Relaxed surfaces of BaHf6N8 (P2/m)

Miller indices refer to the conventional cell with roughly a = 5.6 Å, b = 3.2 Å, c = 11.7 Å, beta = 99.2°. A slab's termination, or an adsorbate's site, needn't be the most stable one. Unless it was free, the lattice is the bulk crystal's, which may come from another functional.

A (11-2) slab (4 Ba, 24 Hf and 32 N atoms), relaxed in r2SCAN+rVV10 with the first 21 atoms held:
60
Lattice="6.4239 0 0 1.3884 12.5551 0 0 0 26.2199" pbc="T T F"
N 1.536 0.511 11.396
N 4.777 0.495 11.421
Hf 3.148 2.039 11.812
Hf 6.36 2.039 11.812
N 1.518 3.582 12.202
N 4.759 3.566 12.227
Hf 6.351 5.305 12.547
Hf 3.111 5.212 12.566
N 4.695 6.534 13.044
N 1.544 6.478 13.104
Ba 3.023 8.826 13.116
N 4.502 11.174 13.127
N 1.351 11.118 13.187
Hf 6.119 12.347 13.684
Hf 2.935 12.439 13.665
N 3.139 1.514 14.029
N 6.322 1.531 14.004
Hf 1.51 3.058 14.419
Hf 4.722 3.058 14.419
N 3.121 4.585 14.835
N 6.304 4.601 14.81
Ba 6.38 7.879 6.49
N 1.302 9.576 7.572
N 4.667 9.314 7.854
Hf 2.987 10.387 8.407
Hf 6.176 10.594 8.445
N 4.537 12.179 8.835
N 7.762 12.189 8.938
Hf 1.542 1.029 9.352
Hf 4.768 1.051 9.371
N 3.142 2.531 9.629
N 6.369 2.529 9.616
Hf 4.744 4.08 10.136
Hf 1.536 4.171 10.11
Ba 4.823 7.693 10.178
N 3.172 5.41 10.439
N 6.324 5.424 10.423
N 6.142 10.17 10.449
N 2.98 10.1 10.474
Hf 1.336 11.296 11.088
Hf 4.558 11.378 11.075
Hf 1.492 6.355 15.19
Hf 4.735 6.427 15.178
N 3.086 7.58 15.661
N 6.342 7.516 15.772
N 2.872 12.272 15.794
N 6.142 12.273 15.799
Hf 3.118 0.943 16.101
Hf 6.337 1.041 16.068
Ba 1.173 9.989 16.348
N 1.516 2.565 16.586
N 4.717 2.567 16.609
Hf 3.118 4.115 16.877
Hf 6.316 4.123 16.868
N 1.508 5.427 17.344
N 4.718 5.448 17.276
Hf 3.12 7.306 17.802
Hf 6.317 7.217 17.89
N 1.494 8.349 18.247
N 4.724 8.172 18.47

A (101) slab (3 Ba, 18 Hf and 24 N atoms), relaxed in r2SCAN+rVV10 with the first 15 atoms held:
45
Lattice="3.2439 0 0 0 13.9371 0 0 0 28.048" pbc="T T F"
N 0 7.868 12.552
Hf 1.622 9.164 12.745
N 0 10.87 12.783
N 0 0.051 12.919
Hf 1.622 12.429 12.851
Hf 1.622 1.757 12.958
N 0 3.053 13.151
N 1.622 9.275 14.859
Hf 0 10.611 15.148
N 1.622 12.34 15.094
Hf 0 0 15.177
Hf 0 3.326 15.206
Ba 0 6.969 15.177
N 1.622 1.598 15.26
N 1.622 4.662 15.496
N 0 4.989 7.967
Hf 1.622 6.136 8.072
N 0 7.975 8.195
N 0 10.929 8.303
Hf 1.622 9.388 8.356
Hf 1.622 12.609 8.442
N 0 13.853 8.512
N 1.622 6.238 10.186
Ba 0 3.874 10.3
N 1.622 9.306 10.439
Hf 0 0.306 10.537
Hf 0 7.508 10.511
Hf 0 10.929 10.577
N 1.622 12.522 10.583
N 1.622 1.619 10.84
N 0 10.859 17.224
Hf 1.622 12.192 17.396
N 0 13.848 17.448
Hf 1.622 1.486 17.468
N 0 3.102 17.621
Hf 1.622 4.803 17.597
N 0 6.098 17.812
N 1.622 12.337 19.582
Hf 0 13.748 19.559
Hf 0 3.009 19.721
Ba 0 9.892 19.679
N 1.622 1.461 19.778
Hf 0 6.387 19.836
N 1.622 4.506 19.861
N 1.622 7.62 20.101

A (21-3) slab (6 Ba, 36 Hf and 48 N atoms), relaxed in r2SCAN+rVV10 with the first 33 atoms held:
90
Lattice="8.5343 0 0 -0.1879 12.6303 0 0 0 27.2942" pbc="T T F"
N 1.684 7.036 11.518
Hf 3.547 6.024 11.589
N 5.362 4.514 11.802
Hf 7.205 3.186 11.977
N 0.513 1.858 12.152
Hf 2.328 0.347 12.365
N 4.003 11.966 12.436
Hf 6.56 6.327 12.577
N 4.764 7.386 12.572
N 8.418 4.899 12.811
Hf 1.705 3.584 12.953
Ba 5.878 9.899 12.953
N 3.526 2.269 13.095
Hf 5.383 0.841 13.328
N 6.991 12.412 13.334
Hf 1.081 6.821 13.54
N 7.753 7.832 13.469
N 2.896 5.31 13.754
Hf 4.739 3.982 13.928
N 6.582 2.655 14.103
Hf 8.396 1.144 14.316
N 1.725 0.132 14.387
Hf 4.094 7.123 14.529
N 2.298 8.182 14.523
N 5.952 5.695 14.762
Hf 7.773 4.38 14.904
Ba 3.412 10.696 14.904
N 1.06 3.066 15.046
N 4.713 0.579 15.285
Hf 2.917 1.638 15.279
N 5.287 8.629 15.421
Hf 7.15 7.617 15.492
N 0.43 6.106 15.705
N 2.042 2.791 8.087
Hf 3.721 1.656 8.29
N 5.49 0.367 8.364
N 0.216 10.508 8.508
Hf 7.096 11.667 8.583
N 1.345 5.954 8.688
Hf 2.833 4.664 8.766
Ba 2.775 8.263 8.75
N 4.825 3.25 8.916
Hf 6.582 1.991 9.226
N 8.351 0.681 9.276
Hf 1.521 11.741 9.448
N 3.252 10.712 9.531
N 4.194 6.12 9.551
Hf 1.084 2.355 9.847
Hf 5.927 5.072 9.827
N 7.827 3.638 9.93
N 2.981 1.016 10.173
Hf 4.492 12.016 10.33
N 6.466 11.16 10.42
Hf 0.501 5.57 10.459
N 7.185 6.533 10.565
N 2.326 4.088 10.79
Ba -0.13 9.008 10.767
Hf 4.169 2.784 11.082
N 6.012 1.504 11.158
Hf 7.854 0.018 11.436
N 0.902 11.596 11.396
Hf 2.267 4.751 15.81
N 4.115 3.464 16.064
Hf 5.985 1.945 16.227
N 7.808 0.948 16.356
Hf 1.635 7.95 16.438
N 8.38 9.002 16.472
N 3.484 6.443 16.722
Hf 5.41 5.284 16.925
N 7.128 3.836 17.016
Ba 0.877 11.566 17.056
N 2.265 1.414 17.288
Hf 0.425 2.419 17.448
N 6.591 6.934 17.549
Hf 4.787 8.459 17.49
N 2.811 9.386 17.48
Hf 8.441 5.663 17.763
N 1.68 4.339 17.922
Hf 3.543 2.867 18.007
N 5.316 1.816 18.268
Hf 7.715 8.752 18.395
N 5.949 9.743 18.438
N 1.051 7.252 18.618
Hf 2.956 5.857 18.67
N 4.592 4.59 18.838
Hf 6.508 3.291 19.005
Ba 6.505 12.279 19.051
N 8.078 2.088 19.221
Hf 2.093 8.929 19.303
N 0.49 10.059 19.311

A (21-3) slab (6 Ba, 36 Hf and 48 N atoms), relaxed in r2SCAN+rVV10 with the first 32 atoms held:
90
Lattice="8.5343 0 0 -0.1879 12.6303 0 0 0 27.3328" pbc="T T F"
N 1.759 2.921 11.628
Hf 3.602 1.593 11.802
N 5.445 0.265 11.977
Hf 7.072 11.385 12.19
N 0.401 10.373 12.261
Hf 2.958 4.734 12.403
N 1.162 5.793 12.397
N 4.815 3.306 12.636
Hf 6.637 1.991 12.778
Ba 2.275 8.306 12.778
N 8.458 0.676 12.92
N 3.389 10.819 13.159
Hf 1.593 11.879 13.154
N 4.15 6.239 13.295
Hf 6.013 5.228 13.366
N 7.828 3.717 13.579
Hf 1.136 2.389 13.754
N 2.979 1.062 13.928
Hf 4.606 12.181 14.142
N 6.469 11.17 14.213
N 7.23 6.59 14.348
Hf 0.492 5.53 14.354
N 2.349 4.103 14.587
Hf 4.171 2.788 14.729
Ba 8.344 9.103 14.729
N 5.992 1.473 14.871
Hf 7.849 0.045 15.105
N 0.923 11.616 15.11
N 1.684 7.036 15.246
Hf 3.547 6.024 15.317
N 5.362 4.514 15.53
Hf 7.205 3.186 15.705
Hf -0.07 12.624 8.09
N 1.642 11.46 8.205
N 5.109 8.956 8.317
Hf 3.467 10.108 8.398
N 6.284 4.318 8.483
Ba 7.695 6.691 8.514
Hf 7.815 3.083 8.636
N 1.189 1.669 8.748
Hf 2.946 0.427 9.071
N 4.523 11.751 9.119
Hf 6.437 10.211 9.206
N 8.162 9.153 9.305
N 0.57 4.542 9.387
N 4.231 2.07 9.74
Hf 2.315 3.458 9.653
Hf 5.982 0.737 9.812
N 7.762 12.064 10.037
N 2.848 9.573 10.233
Hf 0.863 10.438 10.167
Hf 5.418 3.965 10.256
N 3.566 4.94 10.394
Ba 4.815 7.448 10.566
N 7.258 2.531 10.666
Hf 0.498 1.191 10.864
N 2.21 12.551 11.009
N 5.832 10.024 11.201
N 6.602 5.434 11.336
Hf 4.057 11.042 11.25
Hf 8.428 4.47 11.417
N 0.521 1.879 15.884
Hf 2.381 0.34 16.057
Hf 6.558 6.392 16.247
N 4.024 12.008 16.181
N 4.776 7.413 16.276
N 8.433 4.843 16.55
Hf 1.81 3.696 16.752
N 3.534 2.266 16.862
Ba 5.782 9.971 16.861
N 7.014 12.466 17.108
N 7.716 7.85 17.225
Hf 5.362 0.818 17.289
N 3.016 5.314 17.393
Hf 1.149 6.9 17.45
Hf 4.856 4.091 17.593
N 6.61 2.746 17.749
Hf 8.472 1.286 17.84
N 1.718 0.219 18.104
Hf 4.116 7.228 18.222
N 2.387 8.24 18.198
N 5.98 5.673 18.411
N 1.016 2.987 18.634
Hf 7.961 4.396 18.559
Hf 2.892 1.689 18.836
Ba 2.952 10.668 18.979
N 4.489 0.523 19.065
Hf 7.054 7.361 19.08
N 5.372 8.539 19.132
N 0.189 6.126 19.245

A (21-2) slab (5 Ba, 30 Hf and 40 N atoms), relaxed in r2SCAN+rVV10 with the first 30 atoms held:
75
Lattice="8.5343 0 0 2.2781 11.9936 0 0 0 25.4627" pbc="T T F"
N 2.252 8.414 10.913
Hf 8.991 9.46 11.08
N 7.133 10.907 11.082
Hf 3.034 0.234 11.156
N 1.213 1.555 11.23
Hf 7.89 3.002 11.232
N 6.094 4.048 11.398
N 5.332 8.589 12.01
Hf 3.469 9.598 12.104
N 10.189 11.124 12.14
Hf 6.068 0.468 12.183
N 4.225 1.807 12.227
Ba 7.207 6.465 12.183
Hf 2.411 3.332 12.262
N 9.082 4.342 12.357
N 8.321 8.883 12.968
Hf 6.525 9.929 13.135
N 4.667 11.376 13.137
Hf 0.568 0.703 13.211
N 7.281 2.023 13.284
Hf 5.424 3.47 13.286
N 3.628 4.516 13.453
N 2.866 9.057 14.064
Hf 3.602 0.937 14.238
Ba 4.741 6.934 14.238
Hf 9.538 10.067 14.159
N 7.723 11.592 14.194
N 1.759 2.275 14.282
Hf 8.479 3.801 14.317
N 6.616 4.81 14.412
Ba 4.413 5.59 7.864
N 1.527 7.764 7.885
Hf 8.412 8.909 8.141
N 6.559 10.277 8.133
N 0.737 0.847 8.22
Hf 4.757 11.526 8.237
Hf 7.341 2.279 8.33
N 5.637 3.329 8.279
N 4.588 7.8 8.955
Hf 2.853 8.855 8.976
N 9.465 10.399 9.097
N 3.582 0.988 9.174
Hf 7.68 11.713 9.214
N 8.577 3.534 9.282
Hf 1.786 2.361 9.354
Ba 1.269 5.966 9.933
N 7.78 8.116 9.874
Hf 5.825 9.001 9.948
N 4.126 10.641 10.043
Hf 10.729 11.904 10.013
Hf 4.889 2.85 10.115
N 6.735 1.355 10.183
N 3.022 3.853 10.188
N 5.871 9.375 15.062
N 10.697 11.799 15.18
Hf 4.029 10.323 15.338
Hf 6.673 1.249 15.364
N 4.799 2.5 15.472
Hf 3.046 4.058 15.459
N 1.143 4.94 15.663
Hf 7.134 10.675 16.046
N 8.924 9.624 16.137
N 3.035 0.107 16.19
Hf 1.217 1.415 16.159
N 7.953 2.715 16.202
N 4.238 5.398 16.321
Hf 6.034 4.407 16.392
Ba 1.949 7.464 16.596
N 3.167 9.812 17.094
Hf 10.101 10.977 17.082
N 5.878 0.286 17.162
Hf 4.102 1.511 17.188
N 2.325 2.713 17.344
Hf 8.981 4.086 17.35
N 7.335 5.063 17.736

A (023) slab (7 Ba, 42 Hf and 56 N atoms), relaxed in r2SCAN+rVV10 with the first 40 atoms held:
105
Lattice="5.5447 0 0 1.468 25.3312 0 0 0 26.0312" pbc="T T F"
N 2.407 23.512 11.146
Hf 3.711 2.562 11.212
N 1.639 10.869 11.155
Hf 4.413 15.141 11.176
N 5.584 3.383 11.554
Hf 3.506 12.042 11.644
N 6.248 16.117 11.582
Hf 4.24 24.708 11.644
N 0.765 7.968 11.705
N 1.428 20.702 11.734
N 4.606 0.573 12.141
Hf 2.6 8.944 12.111
N 5.373 13.216 12.132
Hf 3.302 21.523 12.075
Ba 1.753 5.398 12.392
N 4.445 10.223 12.644
Hf 0.906 1.852 12.674
Hf 1.673 14.604 12.71
N 5.146 22.911 12.653
N 2.741 2.828 13.08
Hf 0.734 11.419 13.141
N 3.546 15.425 13.051
Hf 1.468 24.085 13.141
N 3.467 7.413 13.231
N 4.272 20.011 13.203
Hf 5.34 8.235 13.573
N 2.567 12.615 13.639
Hf 6.106 20.986 13.609
N 3.335 25.259 13.629
Ba 5.26 17.441 13.89
N 2.407 22.266 14.141
Hf 3.711 1.315 14.207
N 1.639 9.623 14.15
Hf 4.413 13.895 14.171
N 5.584 2.137 14.549
Hf 3.506 10.796 14.639
N 6.248 14.871 14.577
Hf 4.24 23.462 14.639
N 0.765 6.722 14.7
N 1.428 19.456 14.728
Ba 1.648 19.424 7.542
Hf 3.8 3.513 8.307
Hf 4.536 16.221 8.252
N 1.841 12.107 8.411
N 2.587 24.696 8.412
N 5.532 4.434 8.453
N 6.201 17.26 8.605
Hf 2.733 0.49 8.747
N 0.803 9.129 8.83
Hf 3.464 13.198 8.758
N 1.577 21.685 8.802
Ba 1.487 6.738 9.082
N 4.576 1.804 9.228
Hf 2.401 10.218 9.195
N 5.329 14.493 9.195
Hf 3.169 22.798 9.167
Hf 0.89 3.08 9.647
N 4.409 11.574 9.746
Hf 1.635 15.857 9.722
N 5.159 24.199 9.744
N 3.577 16.675 9.927
N 2.793 4.036 9.963
Hf 6.26 12.702 10.009
Hf 7 25.318 10
N 3.428 8.677 10.2
N 4.237 21.308 10.235
Hf 5.297 9.486 10.501
Hf 6.079 22.177 10.474
N 1.886 1.123 10.593
N 2.606 13.84 10.627
Ba 5.118 18.792 10.667
Hf 3.284 20.267 15.015
Hf 2.586 7.62 15.08
N 5.368 11.979 15.142
N 6.096 24.634 15.119
N 4.407 9.033 15.642
N 5.125 21.701 15.669
Hf 0.945 0.605 15.776
Hf 1.72 13.369 15.785
N 2.798 1.483 16.04
Ba 1.545 3.907 16.041
N 3.589 14.175 16.082
Hf 0.771 10.158 16.255
N 4.21 18.785 16.271
Hf 1.467 22.841 16.292
N 3.419 6.19 16.389
N 2.604 11.289 16.528
N 3.313 23.907 16.511
Hf 5.376 7.032 16.604
Hf 6.107 19.747 16.628
N 1.689 8.396 17.046
N 2.425 21.009 17.033
Hf 4.617 12.636 17.09
Hf 3.873 0.075 17.164
Ba 5.502 16.102 17.212
N 5.507 1.033 17.418
Hf 3.568 9.676 17.513
N 6.216 13.723 17.455
Hf 4.272 22.326 17.521
N 0.802 5.794 17.824
N 1.468 18.384 17.806
N 5.189 10.752 17.865
Hf 3.206 19.3 17.931
N 5.882 23.438 17.864
Hf 2.49 6.752 18.048
